Relaxed structures from a DFT study of a free-standing (-101) film of 8 cation layers cut from monoclinic (P21/c) HfO2; with 2 H2O taken up on each face per 35 Å² cell

They can include metastable forms, forms that only their symmetry keeps from distorting, and reference structures, such as a clean host or a free molecule. Many lattices were held, and may come from another functional. Learned potentials proposed many of the starting structures, and made any amorphous part.

A film (8 H, 16 Hf and 36 O atoms), relaxed in r2SCAN+rVV10:
60
Lattice="5.1829 0 0 0 6.6928 0 0 0 33.3" pbc="T T F"
H 3.004 2.002 7.02
O 2.654 2.727 7.539
H 2.025 4.712 7.818
H 5.139 5.24 8.594
O 4.487 5.978 8.609
H 5.075 0.069 8.721
O 1.749 4.809 8.74
Hf 2.397 2.742 9.519
O 1.334 0.863 9.616
O 3.777 1.326 10.009
Hf 2.786 6.151 10.075
O 3.501 4.166 10.527
O 0.845 3.064 10.804
Hf 0.194 1.126 11.39
O 1.272 5.814 11.545
O 3.939 6.273 11.87
Hf 4.95 4.323 11.985
O 4.318 2.413 12.621
O 1.736 1.297 12.768
Hf 2.353 6.067 13.43
O 1.316 4.097 13.554
O 3.817 4.564 13.828
Hf 2.782 2.593 13.956
O 3.403 0.657 14.616
O 0.807 6.263 14.742
Hf 0.189 4.323 15.39
O 1.228 2.354 15.527
O 3.907 2.826 15.797
Hf 4.946 0.859 15.941
O 4.33 5.612 16.591
O 1.738 4.527 16.709
Hf 2.355 2.587 17.358
O 1.316 0.62 17.502
O 3.819 1.091 17.773
Hf 2.781 5.815 17.909
O 3.398 3.876 18.556
O 0.81 2.789 18.682
Hf 0.19 0.854 19.342
O 1.226 5.575 19.471
O 3.908 6.042 19.745
Hf 4.944 4.072 19.869
O 4.327 2.149 20.531
O 1.726 1.034 20.679
Hf 2.358 5.816 21.314
O 1.348 3.866 21.429
O 3.863 4.325 21.754
Hf 2.786 2.32 21.908
O 3.438 0.382 22.493
O 0.91 5.973 22.772
Hf 0.195 3.988 23.223
O 1.186 2.12 23.29
O 3.925 2.584 23.683
Hf 4.988 0.704 23.78
H 2.486 3.378 24.576
O 4.344 5.33 24.559
O 1.897 4.16 24.688
H 2.547 4.899 24.704
H 4.616 5.426 25.482
O 0.054 0.725 25.761
H 0.385 1.459 26.28

A film (8 H, 16 Hf and 36 O atoms), relaxed in r2SCAN+rVV10:
60
Lattice="5.1829 0 0 0 6.6928 0 0 0 33.5" pbc="T T F"
H 2.351 2.63 7.023
H 2.86 5.867 7.637
H 3.328 0.687 7.847
O 2.846 2.297 7.772
O 3.496 6.421 8.11
H 0.756 4.83 8.886
O 1.709 4.707 8.971
Hf 2.461 2.754 9.722
O 1.372 0.902 9.855
O 3.838 1.317 10.193
Hf 2.787 6.182 10.239
O 3.715 4.254 10.471
O 0.985 3.066 11.083
Hf 0.226 1.127 11.566
O 1.305 5.818 11.735
O 3.945 6.262 12.042
Hf 4.977 4.339 12.151
O 4.253 2.459 12.703
O 1.7 1.288 13.021
Hf 2.374 6.074 13.623
O 1.329 4.105 13.744
O 3.849 4.57 14.007
Hf 2.801 2.601 14.138
O 3.475 0.675 14.759
O 0.865 6.258 14.975
Hf 0.212 4.329 15.583
O 1.252 2.359 15.722
O 3.923 2.831 15.981
Hf 4.971 0.865 16.134
O 4.33 5.62 16.764
O 1.744 4.524 16.923
Hf 2.376 2.59 17.554
O 1.339 0.623 17.701
O 3.846 1.096 17.963
Hf 2.802 5.818 18.105
O 3.431 3.88 18.744
O 0.841 2.788 18.888
Hf 0.214 0.856 19.54
O 1.248 5.577 19.669
O 3.928 6.045 19.939
Hf 4.967 4.074 20.065
O 4.345 2.151 20.724
O 1.745 1.034 20.881
Hf 2.381 5.817 21.511
O 1.372 3.867 21.627
O 3.887 4.326 21.95
Hf 2.809 2.322 22.106
O 3.464 0.384 22.688
O 0.936 5.973 22.973
Hf 0.218 3.988 23.421
O 1.208 2.121 23.488
O 3.948 2.584 23.88
Hf 5.011 0.704 23.976
H 2.502 3.376 24.778
O 4.361 5.33 24.752
O 1.915 4.16 24.892
H 2.568 4.897 24.904
H 4.634 5.427 25.675
O 0.077 0.721 25.957
H 0.421 1.447 26.477

A film (8 H, 16 Hf and 36 O atoms), relaxed in r2SCAN+rVV10:
60
Lattice="5.1829 0 0 0 6.6928 0 0 0 32.9" pbc="T T F"
H 3.773 2.468 6.978
O 3.181 3.125 7.354
H 1.847 4.807 7.531
H 3.961 4.709 7.717
O 4.196 5.617 8.049
H 5.164 5.542 8.256
O 1.612 4.815 8.467
Hf 2.444 2.751 9.23
O 1.398 0.902 9.278
O 3.836 1.289 9.611
Hf 2.79 6.16 9.726
O 3.451 4.149 10.282
O 0.846 3.076 10.464
Hf 0.214 1.13 11.023
O 1.275 5.832 11.196
O 3.952 6.282 11.512
Hf 4.974 4.331 11.66
O 4.352 2.405 12.285
O 1.772 1.308 12.404
Hf 2.374 6.079 13.077
O 1.339 4.107 13.205
O 3.837 4.572 13.486
Hf 2.805 2.597 13.604
O 3.413 0.661 14.277
O 0.819 6.273 14.381
Hf 0.211 4.332 15.043
O 1.251 2.363 15.174
O 3.932 2.832 15.447
Hf 4.969 0.868 15.588
O 4.361 5.62 16.247
O 1.768 4.537 16.351
Hf 2.378 2.594 17.005
O 1.339 0.628 17.147
O 3.841 1.099 17.421
Hf 2.803 5.824 17.557
O 3.416 3.884 18.206
O 0.83 2.798 18.323
Hf 0.213 0.862 18.988
O 1.248 5.583 19.115
O 3.931 6.05 19.392
Hf 4.966 4.08 19.514
O 4.352 2.156 20.178
O 1.75 1.042 20.321
Hf 2.38 5.822 20.958
O 1.37 3.874 21.072
O 3.884 4.332 21.398
Hf 2.807 2.328 21.553
O 3.457 0.39 22.138
O 0.931 5.98 22.415
O 1.206 2.127 22.933
Hf 0.216 3.994 22.867
O 3.946 2.591 23.327
Hf 5.008 0.711 23.422
H 2.504 3.383 24.222
O 4.362 5.336 24.2
O 1.915 4.166 24.336
H 2.567 4.905 24.35
H 4.634 5.433 25.123
O 0.066 0.733 25.403
H 0.402 1.465 25.922
